Relaxed structures from a DFT study of NH2 adsorbed on Ir(111), with a quarter layer of O in fcc hollows (2×2)

They can include metastable forms and reference structures, such as a clean host or a free molecule. Learned potentials proposed many of the starting structures, and made any amorphous part.

A slab (H2Ir64NO4), relaxed in rev-vdW-DF2 with the first 32 atoms held:
71
Lattice="10.9141 0 0 -5.4571 9.4519 0 0 0 25.1625" pbc="T T F"
Ir 0 1.575 5.032
Ir 2.729 1.575 5.032
Ir 5.457 1.575 5.032
Ir 8.186 1.575 5.032
Ir -1.364 3.938 5.032
Ir 1.364 3.938 5.032
Ir 4.092 3.938 5.032
Ir 6.821 3.938 5.032
Ir -2.729 6.302 5.032
Ir 0 6.302 5.032
Ir 2.729 6.302 5.032
Ir 5.457 6.302 5.032
Ir -4.092 8.664 5.032
Ir -1.364 8.664 5.032
Ir 1.364 8.664 5.032
Ir 4.092 8.664 5.032
Ir 1.364 0.788 7.26
Ir 4.092 0.788 7.26
Ir 6.821 0.788 7.26
Ir 9.55 0.788 7.26
Ir 0 3.15 7.26
Ir 2.729 3.15 7.26
Ir 5.457 3.15 7.26
Ir 8.186 3.15 7.26
Ir -1.364 5.514 7.26
Ir 1.364 5.514 7.26
Ir 4.092 5.514 7.26
Ir 6.821 5.514 7.26
Ir -2.729 7.877 7.26
Ir 0 7.877 7.26
Ir 2.729 7.877 7.26
Ir 5.457 7.877 7.26
Ir 10.903 0 9.433
Ir -1.366 2.372 9.449
Ir 4.096 2.364 9.439
Ir -2.718 4.725 9.442
Ir 2.733 4.721 9.434
Ir 5.459 4.722 9.441
Ir 6.82 7.088 9.44
Ir -2.736 9.448 9.422
Ir 0.005 9.447 9.44
Ir 1.362 2.363 9.462
Ir 6.821 2.362 9.47
Ir 0.004 4.746 9.478
Ir -1.353 7.082 9.496
Ir 1.372 7.09 9.453
Ir 4.095 7.087 9.465
Ir 2.709 9.444 9.48
Ir 4.096 3.928 11.629
Ir -1.358 3.968 11.645
Ir -4.128 8.672 11.63
Ir -1.476 8.662 11.621
Ir 0.036 1.608 11.701
Ir 2.677 1.594 11.699
Ir 5.497 1.614 11.707
Ir 8.127 1.604 11.706
Ir 1.374 3.828 11.694
Ir 6.826 3.883 11.707
Ir -2.728 6.332 11.706
Ir 2.822 6.296 11.683
Ir 5.42 6.321 11.703
Ir 4.082 8.596 11.704
Ir 1.356 8.652 11.692
Ir -0.081 6.369 11.885
O 9.55 0.783 12.932
O 1.443 5.414 12.915
O 4.087 0.79 12.955
O 6.808 5.497 12.963
N 0.546 7.758 13.364
H -0.15 8.277 13.909
H 1.195 7.261 13.987

A slab (H2Ir64NO4), relaxed in vdW-DF2 with the first 32 atoms held:
71
Lattice="11.2731 0 0 -5.6365 9.7628 0 0 0 25.99" pbc="T T F"
Ir 0 1.627 5.198
Ir 2.818 1.627 5.198
Ir 5.637 1.627 5.198
Ir 8.455 1.627 5.198
Ir -1.409 4.068 5.198
Ir 1.409 4.068 5.198
Ir 4.227 4.068 5.198
Ir 7.045 4.068 5.198
Ir -2.818 6.509 5.198
Ir 0 6.509 5.198
Ir 2.818 6.509 5.198
Ir 5.637 6.509 5.198
Ir -4.227 8.949 5.198
Ir -1.409 8.949 5.198
Ir 1.409 8.949 5.198
Ir 4.227 8.949 5.198
Ir 1.409 0.814 7.499
Ir 4.227 0.814 7.499
Ir 7.045 0.814 7.499
Ir 9.864 0.814 7.499
Ir 0 3.254 7.499
Ir 2.818 3.254 7.499
Ir 5.637 3.254 7.499
Ir 8.455 3.254 7.499
Ir -1.409 5.695 7.499
Ir 1.409 5.695 7.499
Ir 4.227 5.695 7.499
Ir 7.045 5.695 7.499
Ir -2.818 8.136 7.499
Ir 0 8.136 7.499
Ir 2.818 8.136 7.499
Ir 5.637 8.136 7.499
Ir 11.26 0.001 9.731
Ir 4.23 2.44 9.739
Ir -2.805 4.879 9.74
Ir 2.821 4.878 9.732
Ir 5.637 4.877 9.739
Ir 7.043 7.32 9.739
Ir -2.825 9.758 9.719
Ir 0.006 9.753 9.745
Ir -1.412 2.449 9.753
Ir 1.402 2.444 9.767
Ir 7.043 2.44 9.776
Ir -0.001 4.909 9.779
Ir -1.405 7.32 9.798
Ir 1.414 7.325 9.752
Ir 4.225 7.322 9.764
Ir 2.792 9.754 9.795
Ir -1.394 4.12 12.021
Ir 4.234 4.052 11.997
Ir -1.559 8.914 12.017
Ir -4.276 8.958 12.004
Ir 0.082 1.685 12.105
Ir 2.726 1.67 12.114
Ir 5.713 1.687 12.12
Ir 8.346 1.686 12.111
Ir 1.418 3.922 12.094
Ir 7.052 3.971 12.117
Ir 2.956 6.51 12.073
Ir 5.564 6.547 12.11
Ir -2.79 6.569 12.117
Ir 4.221 8.819 12.111
Ir 1.412 8.924 12.074
Ir -0.152 6.618 12.355
O 9.859 0.807 13.233
O 1.483 5.61 13.233
O 4.223 0.819 13.286
O 7.03 5.676 13.301
N 0.608 8.032 13.823
H 1.254 7.539 14.439
H -0.057 8.569 14.375

A slab (H2Ir64NO4), relaxed in RPBE with the first 32 atoms held:
71
Lattice="10.9911 0 0 -5.4956 9.5186 0 0 0 25.34" pbc="T T F"
Ir 0 1.586 5.068
Ir 2.748 1.586 5.068
Ir 5.496 1.586 5.068
Ir 8.244 1.586 5.068
Ir -1.373 3.966 5.068
Ir 1.373 3.966 5.068
Ir 4.121 3.966 5.068
Ir 6.869 3.966 5.068
Ir -2.748 6.346 5.068
Ir 0 6.346 5.068
Ir 2.748 6.346 5.068
Ir 5.496 6.346 5.068
Ir -4.121 8.725 5.068
Ir -1.373 8.725 5.068
Ir 1.373 8.725 5.068
Ir 4.121 8.725 5.068
Ir 1.373 0.794 7.311
Ir 4.121 0.794 7.311
Ir 6.869 0.794 7.311
Ir 9.617 0.794 7.311
Ir 0 3.173 7.311
Ir 2.748 3.173 7.311
Ir 5.496 3.173 7.311
Ir 8.244 3.173 7.311
Ir -1.373 5.553 7.311
Ir 1.373 5.553 7.311
Ir 4.121 5.553 7.311
Ir 6.869 5.553 7.311
Ir -2.748 7.932 7.311
Ir 0 7.932 7.311
Ir 2.748 7.932 7.311
Ir 5.496 7.932 7.311
Ir 10.98 0 9.496
Ir -1.376 2.388 9.512
Ir 1.372 2.379 9.526
Ir 4.126 2.381 9.501
Ir 6.869 2.378 9.537
Ir -2.737 4.758 9.505
Ir 0.004 4.779 9.54
Ir 2.753 4.755 9.496
Ir 5.497 4.755 9.503
Ir -4.122 7.138 9.503
Ir 1.383 7.14 9.516
Ir 4.124 7.137 9.531
Ir -2.755 9.514 9.485
Ir 0.005 9.512 9.504
Ir 2.726 9.508 9.546
Ir -1.361 7.133 9.566
Ir -1.368 3.998 11.721
Ir 4.126 3.954 11.704
Ir -4.158 8.733 11.706
Ir -1.491 8.726 11.702
Ir 0.036 1.62 11.783
Ir 2.693 1.607 11.78
Ir 5.535 1.626 11.788
Ir 8.183 1.615 11.789
Ir 1.383 3.854 11.775
Ir 6.875 3.91 11.789
Ir 2.845 6.336 11.763
Ir -2.748 6.376 11.788
Ir 5.459 6.365 11.785
Ir 1.365 8.71 11.776
Ir 4.11 8.656 11.786
Ir -0.08 6.417 11.985
O 4.109 0.803 13.047
O 9.618 0.79 13.026
O 1.459 5.442 13.012
O 6.856 5.536 13.058
N 0.563 7.815 13.469
H -0.131 8.329 14.014
H 1.211 7.326 14.093
